Relaxed crystal structures

SrTb2Se4 (Pnma), relaxed in r2SCAN:
{"group": "Pnma", "cell": {"a": 12.614, "b": 4.154, "c": 14.994}, "sites": [["Sr", "4c", 0.241, 0.25, 0.1645], ["Tb", "4c", 0.0642, 0.25, 0.3894], ["Tb", "4c", 0.0828, 0.25, 0.9014], ["Se", "4c", 0.0893, 0.25, 0.5781], ["Se", "4c", 0.2943, 0.25, 0.8262], ["Se", "4c", 0.3698, 0.25, 0.53], ["Se", "4c", 0.4737, 0.25, 0.2843]]}

Sr2GeS4 (P21), relaxed in r2SCAN:
{"group": "P2_1", "cell": {"a": 6.719, "b": 6.836, "c": 8.211, "beta": 108.13}, "sites": [["Sr", "2a", 0.2165, 0.235, 0.0509], ["Sr", "2a", 0.2643, 0.2277, 0.5669], ["Ge", "2a", 0.7698, 0.2639, 0.1986], ["S", "2a", 0.5747, 0.2904, 0.3706], ["S", "2a", 0.5935, 0.301, 0.9248], ["S", "2a", -0.0091, -0.0009, 0.7346], ["S", "2a", 0.0299, 0.5003, 0.7469]]}

SrB2S4 (P21/c), relaxed in r2SCAN:
{"group": "P2_1/c", "cell": {"a": 6.512, "b": 14.204, "c": 6.12, "beta": 109.98}, "sites": [["Sr", "4e", 0.1889, 0.1032, 0.3043], ["B", "4e", 0.2709, 0.7278, 0.8202], ["B", "4e", 0.4657, 0.5839, 0.5689], ["S", "4e", 0.0857, 0.7389, 0.0062], ["S", "4e", 0.2673, 0.0075, 0.8563], ["S", "4e", 0.3708, 0.5998, 0.8301], ["S", "4e", 0.4724, 0.1957, 0.0609]]}

Sr2GeS4 (Ama2), relaxed in r2SCAN:
{"group": "Ama2", "cell": {"a": 9.878, "b": 10.265, "c": 7.163}, "sites": [["Sr", "4a", 0, 0, 0], ["Sr", "4b", 0.25, 0.1864, 0.4505], ["Ge", "4b", 0.25, 0.2746, 0.9649], ["S", "4b", 0.25, 0.082, 0.8199], ["S", "4b", 0.25, 0.4265, 0.742], ["S", "8c", 0.0659, 0.2799, 0.1428]]}
